Relaxed structures from a DFT study of interstitial O near the interface of amorphous HfO2 on amorphous InGaZn4O7

They can include metastable forms and reference structures, such as a clean host or a free molecule. Learned potentials proposed many of the starting structures, and made any amorphous part.

A periodic cell (Ga11Hf40In11O158Zn44, charge -2), relaxed in r2SCAN:
264
Lattice="11 0 0 0 11 0 0 0 26.5684" pbc="T T T"
O 4.302 8.627 0.103
O 2.851 6.501 0.649
O 10.857 7.146 0.572
In 1.485 2.539 0.796
O 6.696 8.977 0.894
O 9.647 9.534 0.904
Zn 7.285 7.123 1.101
Zn 0.093 10.818 1.051
Zn 5.858 1.784 1.372
O 1.236 4.487 1.423
O 6.12 5.567 1.351
Zn 2.772 8.382 1.423
O 1.771 9.972 1.549
O 5.113 10.971 1.533
In 7.903 10.527 1.573
Zn 4.36 6.067 1.933
O 10.852 1.61 2.006
Zn 3.273 0.051 2.15
Zn 10.11 7.976 2.189
O 7.786 1.448 2.316
O 2.618 1.877 2.427
Zn 5.473 9.15 2.504
O 5.43 3.192 2.605
O 8.883 4.136 2.663
Zn 6.905 4.371 2.696
Ga 9.285 2.37 2.758
O 8.377 7.264 2.78
O 4.16 7.822 2.865
Zn 1.454 5.174 3.17
O 3.438 5.406 3.563
O 0.103 6.51 3.649
O 6.996 9.95 3.577
Zn 0.976 1.833 3.687
In 3.735 3.21 3.713
O 10.227 9.171 3.927
O 3.952 10.611 4.019
In 9.029 5.72 4.107
Zn 5.758 0.232 4.403
O 1.706 3.519 4.391
O 9.94 1.881 4.501
Zn 8.167 8.7 4.459
O 7.087 4.876 4.626
Ga 3.574 7.022 4.61
O 2.172 8.376 4.599
Zn 10.118 10.948 4.72
Ga 0.391 7.958 4.766
O 5.013 2.063 5.042
O 1.244 0.298 5.08
Ga 2.73 10.046 5.199
Zn 6.372 3.347 5.474
O 8.266 7.204 5.668
O 5.043 7.381 5.679
O 10.031 4.956 5.842
Zn 1.028 4.683 5.861
Zn 9.554 3.058 6.101
O 2.379 6.078 6.133
Zn 6.512 6.14 6.088
O 8.863 10.39 6.095
O 5.99 10.833 6.406
Ga 1.175 1.342 6.64
O 0.095 7.943 6.582
O 7.764 2.411 6.741
Zn 4.676 1.317 6.785
Zn 5.315 8.946 6.816
O 0.47 3.003 6.892
O 5.355 4.482 6.863
O 3.3 9.492 6.91
Ga 7.669 0.491 6.963
In 9.463 6.574 7.317
O 2.852 1.1 7.357
Zn 3.707 5.307 7.384
Zn 10.182 9.585 7.357
Zn 2.013 7.713 7.51
O 0.032 0.346 7.691
O 7.618 5.545 7.957
In 6.579 3.672 8.438
O 6.248 8.345 8.443
O 5.226 2.032 8.523
Ga 2.714 10.495 8.533
O 3.475 6.866 8.622
Zn 0.649 3.873 8.692
O 10.684 5.55 8.691
O 9.359 8.412 8.727
O 7.695 0.266 8.779
O 1.453 9.159 8.811
O 2.608 4.132 8.871
Zn 3.332 2.368 9.277
Ga 0.274 0.952 9.434
Zn 5.784 0.573 9.649
In 6.787 6.488 9.622
Zn 4.557 8.302 9.603
O 4.238 10.268 9.682
O 2.076 0.844 9.803
O 10.666 2.614 9.801
In 7.704 9.365 9.878
O 5.378 4.928 10.03
In 10.929 8.959 10.248
In 3.286 5.581 10.339
O 7.414 3.129 10.413
Ga 10.358 5.917 10.445
O 10.147 10.925 10.408
Zn 8.315 1.353 10.509
O 8.517 6.097 10.866
O 0.634 7.139 10.908
O 6.35 7.998 10.987
O 4.154 2.103 11.094
O 6.917 0.02 11.154
O 3.785 7.458 11.271
Zn 5.635 3.407 11.397
O 9.084 8.898 11.502
Zn 8.521 4.255 11.642
O 10.556 4.558 11.694
In 3.564 10.973 11.696
Zn 10.827 2.606 11.768
O 1.763 9.9 11.951
O 2.544 4.752 12.128
Zn 2.11 8.002 12.077
Zn 9.57 10.638 12.323
O 9.158 1.6 12.37
Zn 2.845 2.773 12.415
Zn 8.361 7.427 12.503
Ga 5.171 7.87 12.561
O 1.15 1.866 12.905
O 4.922 9.686 12.89
Zn 0.739 5.36 13.056
Zn 6.579 10.781 13.069
O 5.283 4.04 13.21
O 8.27 4.104 13.546
O 6.686 7.143 13.492
O 3.909 0.945 13.569
O 1.385 7.114 13.596
Zn 1.304 10.774 13.714
Zn 3.665 5.161 13.84
O 6.676 1.619 13.905
O 9.517 6.65 13.918
O 10.441 9.962 13.895
Ga 8.394 2.294 14
Zn 6.598 5.179 13.97
O 4.146 7.123 13.976
O 7.621 9.619 14.245
Zn 10.772 8.059 14.26
O 3.01 3.208 14.406
O 0.006 4.217 14.563
Hf 4.921 2.322 14.739
Hf 1.18 2.599 14.95
O 2.511 9.619 14.872
Zn 4.33 10.342 14.852
O 9.565 1.554 15.252
Hf 9.356 5.184 15.323
Hf 2.6 7.543 15.313
O 1.246 0.726 15.503
Hf 6.875 7.937 15.491
Hf 9.091 10.399 15.47
O 7.401 5.899 15.616
O 2.813 5.589 15.657
O 5.1 3.93 16.049
O 0.684 7.74 16.007
O 4.902 0.951 16.201
O 8.165 3.66 16.155
O 5.555 9.355 16.229
O 8.628 8.414 16.282
O 7.696 0.424 16.53
O 10.583 9.915 16.682
O 1.705 3.2 16.82
O 5.563 6.771 16.879
Hf 1.615 10.168 16.866
O 3.057 8.532 17.047
O 9.817 5.941 17.117
Hf 3.214 4.566 17.287
Hf 6.559 4.8 17.318
Hf 8.676 2.109 17.395
Hf 10.367 7.914 17.547
Hf 5.995 10.996 17.665
O 1.971 0.658 18.097
Hf 4.761 8.124 18.076
O 10.16 3.457 18.205
O 10.161 0.943 18.301
O 7.307 3.176 18.448
Hf 0.863 2.22 18.503
O 4.864 4.37 18.52
O 2.804 6.131 18.451
O 0.909 9.041 18.523
O 6.644 9.043 18.546
O 7.645 6.039 18.704
O 4.407 10.132 18.695
O 7.565 0.682 18.929
O 9.207 8.71 19.081
O 2.276 3.726 19.207
Hf 9.472 5.171 19.218
O 0.118 6.654 19.236
O 5.147 1.619 19.252
Hf 9.225 10.697 19.654
O 5.348 7.23 19.827
Hf 7.505 7.786 19.995
Hf 4.163 3.276 20.088
Hf 1.745 5.649 20.109
Hf 7.155 2.165 20.434
Hf 1.046 8.853 20.433
Hf 4.302 0.048 20.455
O 0.609 1.977 20.504
O 8.581 3.759 20.586
O 2.36 10.356 20.661
O 10.875 4.669 20.768
O 8.934 1.251 20.939
O 8.881 6.488 20.891
O 2.516 7.518 20.886
O 10.803 10.398 21.002
O 3.311 1.704 21.172
O 5.814 3.578 21.159
O 3.383 4.896 21.304
O 8.239 9.647 21.265
O 6.12 0.542 21.369
Hf 10.076 2.815 21.561
Hf 4.602 7.406 21.677
O 4.681 9.475 21.749
Hf 1.553 0.783 21.893
O 6.656 7.983 22.019
O 10.847 7.964 22.062
O 1.232 5.839 22.432
Hf 10.024 5.958 22.436
Hf 6.581 10.014 22.576
O 7.544 2.506 22.744
O 5.615 5.97 22.739
O 1.46 3.039 22.834
Hf 9.861 9.904 22.859
O 10.756 1.094 23.007
O 1.378 9.728 23.013
Hf 6.374 4.134 23.057
Hf 2.672 4.495 23.175
O 10.128 3.94 23.25
O 3.506 7.466 23.418
Hf 1.466 7.663 23.421
O 8.144 5.51 23.453
O 8.194 10.881 23.577
O 4.462 3.493 23.654
O 8.772 8.275 23.746
O 2.456 0.878 23.752
Hf 7.012 7.141 24.058
O 5.594 0.661 24.288
O 6 8.952 24.436
Hf 0.289 2.483 24.534
O 10.87 6.762 24.52
Hf 7.61 1.509 24.614
O 2.364 5.704 24.824
O 10.628 9.768 24.812
Hf 3.982 1.861 24.87
Zn 8.973 4.209 24.938
O 7.054 3.607 25.045
Hf 1.731 10.424 24.987
O 9.382 2.107 25.176
O 5.528 6.16 25.3
O 1.999 8.425 25.287
O 2.22 2.987 25.419
Hf 3.817 7.165 25.447
Hf 9.768 8.127 25.639
O 10.816 4.171 25.755
O 3.543 0.047 25.86
O 8.097 7.043 25.891
O 0.752 0.923 26.045
Hf 5.458 10.193 26.044
Zn 5.785 4.432 26.314
O 7.134 0.447 26.351
O 4.896 2.678 26.447
Hf 0.978 5.69 26.37

A periodic cell (Ga11Hf40In11O158Zn44), relaxed in r2SCAN:
264
Lattice="11 0 0 0 11 0 0 0 26.5684" pbc="T T T"
O 4.393 8.63 0.091
O 10.931 7.134 0.544
O 2.949 6.481 0.645
In 1.489 2.528 0.857
O 6.773 8.989 0.895
O 9.712 9.516 0.872
Zn 7.337 7.13 1.102
Zn 0.151 10.803 1.056
O 6.177 5.571 1.326
Zn 5.9 1.816 1.43
Zn 2.868 8.387 1.414
O 1.287 4.492 1.478
O 1.866 9.984 1.458
O 5.176 10.994 1.522
In 7.983 10.535 1.579
O 10.865 1.59 2.027
Zn 4.418 6.024 1.958
Zn 3.331 0.069 2.149
Zn 10.159 7.942 2.176
O 7.799 1.459 2.321
O 2.633 1.869 2.485
Zn 5.544 9.159 2.49
O 5.404 3.255 2.6
O 8.903 4.139 2.678
Zn 6.927 4.382 2.701
Ga 9.303 2.375 2.776
O 8.418 7.267 2.779
O 4.238 7.822 2.847
Zn 1.466 5.186 3.229
O 3.449 5.44 3.608
O 0.109 6.518 3.649
O 7.049 9.964 3.573
Zn 0.988 1.849 3.724
In 3.738 3.228 3.751
O 10.262 9.183 3.908
O 3.99 10.583 4.004
In 9.043 5.722 4.123
Zn 5.789 0.242 4.377
O 1.72 3.538 4.445
O 9.962 1.885 4.515
Zn 8.205 8.695 4.45
O 7.093 4.884 4.631
Ga 3.639 7.075 4.574
O 2.194 8.357 4.573
Zn 10.137 10.947 4.719
Ga 0.404 7.962 4.767
O 5.025 2.062 5.038
O 1.272 0.302 5.093
Ga 2.742 10.037 5.169
Zn 6.367 3.362 5.476
O 8.273 7.205 5.671
O 5.057 7.391 5.696
Zn 1.04 4.689 5.931
O 10.044 4.962 5.862
Zn 9.558 3.07 6.107
Zn 6.525 6.143 6.103
O 8.895 10.398 6.105
O 2.363 6.085 6.29
O 6.012 10.844 6.377
Ga 1.18 1.347 6.65
O 0.085 7.938 6.571
O 7.768 2.42 6.736
Zn 5.367 8.986 6.748
Zn 4.674 1.296 6.77
Ga 7.688 0.502 6.944
O 0.455 2.991 6.928
O 5.348 4.501 6.879
O 3.306 9.499 6.881
In 9.463 6.572 7.328
O 2.852 1.13 7.406
Zn 10.192 9.563 7.367
Zn 3.705 5.289 7.478
Zn 1.982 7.643 7.558
O 0.105 0.29 7.715
O 7.624 5.524 7.969
O 6.348 8.335 8.346
In 6.585 3.644 8.419
O 5.237 2.008 8.502
Ga 2.67 10.45 8.467
Zn 0.643 3.873 8.725
O 10.68 5.555 8.729
O 7.704 0.262 8.756
O 3.5 6.884 8.848
O 9.402 8.386 8.75
O 1.468 9.075 8.836
O 2.607 4.132 8.887
Zn 3.322 2.346 9.213
Ga 0.244 0.913 9.453
Zn 4.636 8.345 9.455
Zn 5.752 0.543 9.635
In 6.734 6.448 9.612
O 4.205 10.242 9.591
O 2.048 0.761 9.837
O 10.674 2.584 9.818
In 7.705 9.334 9.804
O 5.353 4.873 10.032
In 10.949 8.929 10.31
O 7.375 3.099 10.408
In 3.296 5.49 10.448
O 10.108 10.87 10.402
Zn 8.278 1.337 10.45
Ga 10.277 5.896 10.466
O 8.428 6.098 10.879
O 6.051 7.984 10.86
O 4.089 2.073 11.038
O 0.539 7.091 11.06
O 6.909 10.971 11.105
Zn 5.583 3.335 11.37
O 8.942 8.849 11.501
In 3.338 10.958 11.528
Zn 8.411 4.245 11.648
O 10.412 4.529 11.72
Zn 10.753 2.603 11.78
O 1.589 9.767 11.915
O 2.287 4.561 12.07
O 3.708 6.872 12.084
Zn 2.058 7.923 12.164
O 9.078 1.573 12.335
Zn 9.412 10.604 12.264
Zn 2.751 2.636 12.397
Zn 8.3 7.366 12.546
Ga 5.161 7.926 12.588
O 4.724 9.723 12.589
O 1.019 1.782 12.95
Zn 6.394 10.756 12.959
Zn 0.558 5.413 13.07
O 5.135 3.981 13.171
O 6.553 7.004 13.411
O 3.706 0.911 13.455
O 8.161 4.067 13.564
Zn 3.474 5.075 13.607
Zn 1.06 10.813 13.678
O 6.543 1.585 13.807
O 1.378 7.085 13.766
Ga 8.278 2.241 13.932
O 9.542 6.616 13.868
O 10.218 9.929 13.888
Zn 6.464 5.072 13.972
Zn 10.725 8.067 14.349
O 7.189 9.563 14.294
O 2.934 3.165 14.406
O 10.919 4.219 14.608
Zn 4.088 10.228 14.615
Hf 4.797 2.181 14.689
O 4.521 8.166 14.695
O 2.195 9.679 14.869
Hf 1.104 2.627 14.956
O 9.36 1.504 15.236
Hf 9.25 5.189 15.311
O 3.09 5.716 15.419
Hf 2.574 7.682 15.394
Hf 8.789 10.293 15.391
Hf 6.52 7.849 15.532
O 1.005 0.792 15.582
O 7.255 5.874 15.604
O 4.75 0.633 16.029
O 5.088 3.713 16.05
O 8.478 8.325 16.126
O 8.156 3.686 16.221
O 0.643 7.901 16.157
O 7.504 0.459 16.478
O 10.271 9.954 16.669
O 1.796 3.261 16.787
Hf 1.331 10.236 16.87
O 5.338 6.502 16.965
O 5.837 9.064 17.019
Hf 3.367 4.555 17.069
O 9.772 5.974 17.068
O 2.91 8.723 17.175
Hf 8.702 2.032 17.334
Hf 6.601 4.717 17.366
Hf 10.128 7.964 17.502
Hf 5.93 0.028 17.646
O 1.976 0.659 18.079
O 10.217 3.478 18.125
Hf 4.369 7.702 18.185
O 10.242 0.995 18.274
O 2.915 6.172 18.266
O 7.288 3.035 18.426
Hf 0.926 2.274 18.493
O 4.87 4.288 18.479
O 7.678 5.927 18.715
O 0.417 9.302 18.684
O 7.687 0.586 18.877
O 8.761 8.745 18.897
O 4.508 9.711 19.002
O 5.088 1.47 19.167
O 2.313 3.793 19.186
Hf 9.553 5.135 19.165
O 0.164 6.683 19.167
O 5.914 9.887 19.459
Hf 9.404 10.644 19.591
O 5.536 7.287 19.827
Hf 4.191 3.261 20.072
Hf 1.782 5.657 20.064
Hf 7.593 7.71 20.184
Hf 7.265 2.095 20.39
Hf 1.161 8.898 20.45
O 0.688 2.028 20.515
O 8.657 3.724 20.493
Hf 4.439 0.048 20.599
O 2.734 7.562 20.557
O 2.449 10.409 20.607
O 10.944 4.692 20.745
O 9.04 1.195 20.871
O 8.953 6.488 20.904
O 5.885 3.501 21.102
O 10.909 10.425 21.062
O 3.418 1.715 21.245
O 3.497 4.957 21.19
O 8.361 9.6 21.277
O 6.212 0.629 21.496
Hf 10.094 2.801 21.573
Hf 4.681 7.443 21.689
Hf 1.628 0.807 21.89
O 4.714 9.504 21.937
O 10.961 8.024 22.037
O 6.71 8.015 22.083
O 1.371 5.959 22.307
Hf 10.157 5.952 22.452
O 7.783 2.567 22.692
O 5.702 5.948 22.667
Hf 6.656 10.054 22.669
Hf 9.903 9.925 22.847
O 1.662 3.199 22.908
O 10.847 1.177 22.974
Hf 6.5 4.12 22.985
O 1.624 9.74 23.003
Hf 2.871 4.651 23.123
O 10.271 3.996 23.219
O 8.239 5.529 23.414
O 3.529 7.334 23.359
Hf 1.501 7.717 23.48
O 4.579 3.525 23.641
O 8.292 10.926 23.576
O 2.402 1.001 23.814
O 8.829 8.303 23.755
Hf 7.094 7.124 24.08
O 5.706 0.662 24.275
Hf 0.488 2.493 24.529
O 10.912 6.746 24.467
O 6.094 8.95 24.465
Hf 7.725 1.548 24.648
O 10.774 9.702 24.742
O 2.406 5.702 24.831
Hf 4.066 1.913 24.875
Zn 9.105 4.19 24.9
O 7.162 3.627 24.985
Hf 1.843 10.448 25.021
O 9.516 2.13 25.124
O 5.593 6.157 25.258
O 2.115 8.425 25.301
Hf 3.883 7.163 25.457
O 2.358 2.963 25.571
Hf 9.831 8.128 25.637
O 3.654 0.059 25.806
O 10.94 4.146 25.752
O 8.17 7.028 25.892
Hf 5.559 10.212 26.048
O 0.806 0.906 26.054
O 7.274 0.425 26.325
Zn 5.898 4.441 26.279
O 5.076 2.659 26.412
Hf 1.072 5.657 26.412

A periodic cell (Ga11Hf40In11O158Zn44), relaxed in r2SCAN:
264
Lattice="11 0 0 0 11 0 0 0 26.5684" pbc="T T T"
O 4.371 8.616 0.148
O 2.951 6.476 0.645
O 10.969 7.135 0.574
In 1.502 2.527 0.836
O 6.759 8.97 0.931
O 9.703 9.506 0.912
Zn 7.335 7.113 1.139
Zn 0.135 10.806 1.052
O 6.17 5.553 1.336
Zn 5.905 1.795 1.43
O 1.851 9.971 1.443
O 1.301 4.484 1.457
Zn 2.845 8.365 1.454
In 7.973 10.514 1.61
O 5.172 10.98 1.554
O 10.867 1.592 2.018
Zn 4.417 6.024 1.969
Zn 3.316 0.053 2.143
Zn 10.167 7.935 2.196
O 7.8 1.446 2.338
O 2.635 1.862 2.466
Zn 5.527 9.136 2.533
O 5.409 3.237 2.591
O 8.906 4.131 2.676
Zn 6.93 4.365 2.703
Ga 9.306 2.367 2.776
O 8.425 7.263 2.797
O 4.218 7.802 2.878
Zn 1.467 5.175 3.208
O 3.448 5.417 3.606
O 7.041 9.952 3.592
Zn 0.989 1.842 3.708
In 3.739 3.218 3.738
O 0.118 6.508 3.654
O 10.264 9.177 3.921
O 3.985 10.581 4.001
In 9.046 5.715 4.125
Zn 5.783 0.249 4.369
O 1.718 3.528 4.431
O 9.967 1.881 4.515
Zn 8.214 8.705 4.478
O 7.098 4.88 4.628
Ga 3.611 7.038 4.613
O 2.189 8.356 4.572
Zn 10.148 10.945 4.725
Ga 0.406 7.955 4.772
O 5.026 2.061 5.032
O 1.275 0.302 5.084
Ga 2.741 10.032 5.167
Zn 6.371 3.358 5.469
O 8.277 7.2 5.676
O 5.055 7.381 5.703
Zn 1.052 4.694 5.908
O 10.054 4.963 5.86
Zn 9.568 3.071 6.103
Zn 6.53 6.143 6.096
O 8.895 10.385 6.1
O 2.391 6.099 6.249
O 6.013 10.844 6.371
Ga 1.186 1.356 6.634
O 0.097 7.935 6.578
O 7.775 2.418 6.724
Zn 5.371 8.984 6.737
Zn 4.681 1.296 6.765
Ga 7.691 0.5 6.932
O 0.471 3.003 6.917
O 5.353 4.502 6.867
O 3.304 9.494 6.878
In 9.469 6.577 7.326
O 2.856 1.132 7.39
Zn 10.206 9.569 7.369
Zn 3.717 5.303 7.468
Zn 1.998 7.67 7.546
O 0.092 0.314 7.696
O 7.631 5.527 7.961
O 6.353 8.344 8.339
In 6.592 3.653 8.405
O 5.242 2.017 8.492
Ga 2.675 10.465 8.459
O 7.706 0.27 8.744
Zn 0.655 3.887 8.711
O 10.694 5.568 8.717
O 9.405 8.395 8.748
O 3.5 6.906 8.83
O 1.458 9.104 8.82
O 2.618 4.152 8.866
Zn 3.327 2.363 9.195
Ga 0.245 0.932 9.436
Zn 4.645 8.361 9.451
Zn 5.755 0.556 9.632
In 6.741 6.465 9.596
O 4.207 10.256 9.583
O 2.05 0.784 9.821
O 10.681 2.605 9.801
In 7.712 9.348 9.8
O 5.357 4.893 10.011
In 10.953 8.954 10.307
Zn 8.288 1.35 10.422
O 7.38 3.115 10.389
In 3.304 5.512 10.431
O 10.109 10.894 10.388
Ga 10.29 5.92 10.45
O 8.439 6.126 10.859
O 6.065 8.002 10.853
O 4.09 2.095 11.02
O 0.556 7.112 11.035
O 6.918 10.989 11.096
Zn 5.587 3.353 11.346
O 8.955 8.875 11.497
In 3.338 10.982 11.517
Zn 8.417 4.273 11.618
O 10.419 4.554 11.705
Zn 10.765 2.629 11.762
O 1.589 9.79 11.894
O 2.295 4.585 12.047
O 3.724 6.898 12.064
Zn 2.074 7.95 12.131
O 9.087 1.598 12.293
Zn 9.424 10.628 12.264
Zn 2.745 2.655 12.373
Zn 8.302 7.391 12.527
Ga 5.174 7.951 12.584
O 4.736 9.75 12.569
O 1.017 1.809 12.944
Zn 0.579 5.429 13.046
Zn 6.409 10.772 12.953
O 5.145 4.007 13.141
O 3.708 0.941 13.437
O 6.568 7.027 13.405
O 8.165 4.099 13.534
Zn 3.485 5.096 13.589
O 1.393 7.103 13.726
Zn 1.055 10.858 13.671
O 6.543 1.609 13.784
Ga 8.271 2.269 13.863
O 9.548 6.665 13.854
O 10.221 9.962 13.894
Zn 6.469 5.093 13.965
Zn 10.755 8.105 14.309
O 7.201 9.589 14.303
O 2.937 3.199 14.368
O 10.923 4.249 14.594
Zn 4.094 10.266 14.578
Hf 4.801 2.239 14.662
O 4.549 8.199 14.668
O 2.204 9.716 14.832
Hf 1.126 2.674 14.962
O 9.329 1.522 15.176
Hf 9.267 5.248 15.291
Hf 2.604 7.697 15.347
O 3.105 5.74 15.399
Hf 8.785 10.291 15.425
Hf 6.532 7.856 15.536
O 0.993 0.837 15.583
O 7.252 5.896 15.599
O 4.772 0.685 16
O 5.083 3.769 15.999
O 0.676 7.914 16.107
O 8.169 3.746 16.184
O 8.488 8.339 16.164
O 7.571 0.436 16.584
O 10.306 9.969 16.683
O 1.818 3.297 16.788
Hf 1.362 10.246 16.841
O 9.825 5.995 17.047
O 5.347 6.575 16.99
O 5.87 9.107 17.012
Hf 3.349 4.635 17.103
O 2.955 8.742 17.093
Hf 8.739 2.087 17.188
Hf 6.588 4.704 17.35
Hf 10.201 7.961 17.489
Hf 5.831 0.057 17.66
O 10.239 3.494 18.032
O 1.933 0.683 18.08
Hf 4.427 7.899 18.17
O 10.136 1.023 18.297
O 7.232 2.822 18.3
O 2.877 6.222 18.29
Hf 0.902 2.292 18.504
O 4.849 4.237 18.453
O 0.578 9.232 18.604
O 7.707 5.748 18.668
O 4.59 9.93 18.917
O 8.929 8.681 18.997
O 7.438 0.217 19.067
Hf 9.566 5.096 19.143
O 5.106 1.504 19.225
O 2.282 3.794 19.203
O 0.16 6.676 19.211
Hf 9.333 10.67 19.582
O 5.903 7.873 19.731
O 5.158 6.59 19.818
Hf 4.168 3.247 20.077
Hf 1.782 5.654 20.076
Hf 7.17 2.003 20.301
O 8.628 3.623 20.371
Hf 7.864 7.817 20.449
Hf 1.102 8.861 20.441
O 0.588 1.995 20.511
Hf 4.36 10.995 20.557
O 2.671 7.552 20.699
O 2.401 10.362 20.66
O 10.924 4.639 20.765
O 8.937 1.144 20.87
O 8.974 6.338 20.968
O 10.855 10.383 21.043
O 5.882 3.441 21.106
O 3.331 1.699 21.17
O 3.477 4.906 21.233
O 8.39 9.569 21.364
O 6.151 0.544 21.468
Hf 9.979 2.759 21.572
Hf 4.698 7.4 21.713
Hf 1.577 0.803 21.877
O 4.721 9.463 21.892
O 10.93 7.954 22.048
O 6.727 8.008 22.212
O 1.368 5.881 22.356
Hf 10.209 5.872 22.502
O 7.839 2.563 22.709
O 5.744 5.911 22.683
Hf 6.582 10.077 22.769
O 1.651 3.107 22.901
Hf 9.948 9.918 22.914
O 10.809 1.121 22.999
Hf 6.505 4.077 22.982
O 1.466 9.719 23.026
O 10.269 3.924 23.238
Hf 2.856 4.562 23.15
O 3.574 7.333 23.36
Hf 1.535 7.679 23.444
O 8.273 5.503 23.484
O 4.59 3.464 23.624
O 8.289 10.912 23.598
O 2.447 0.909 23.779
O 8.847 8.302 23.83
Hf 7.114 7.095 24.142
O 5.714 0.591 24.254
Hf 0.457 2.475 24.529
O 10.961 6.742 24.5
O 6.035 8.901 24.536
Hf 7.733 1.525 24.68
O 2.45 5.688 24.829
Hf 4.057 1.867 24.868
Zn 9.09 4.18 24.934
O 10.747 9.743 24.851
O 7.14 3.592 24.995
Hf 1.825 10.426 25.029
O 9.505 2.116 25.182
O 5.599 6.131 25.287
O 2.139 8.414 25.263
O 2.363 2.945 25.515
Hf 3.907 7.168 25.467
O 10.951 4.141 25.744
Hf 9.848 8.12 25.679
O 3.649 0.043 25.831
O 8.192 7.008 25.949
O 0.82 0.917 26.06
Hf 5.541 10.183 26.104
Zn 5.881 4.409 26.295
O 7.255 0.414 26.352
O 5.065 2.617 26.405
Hf 1.089 5.665 26.395
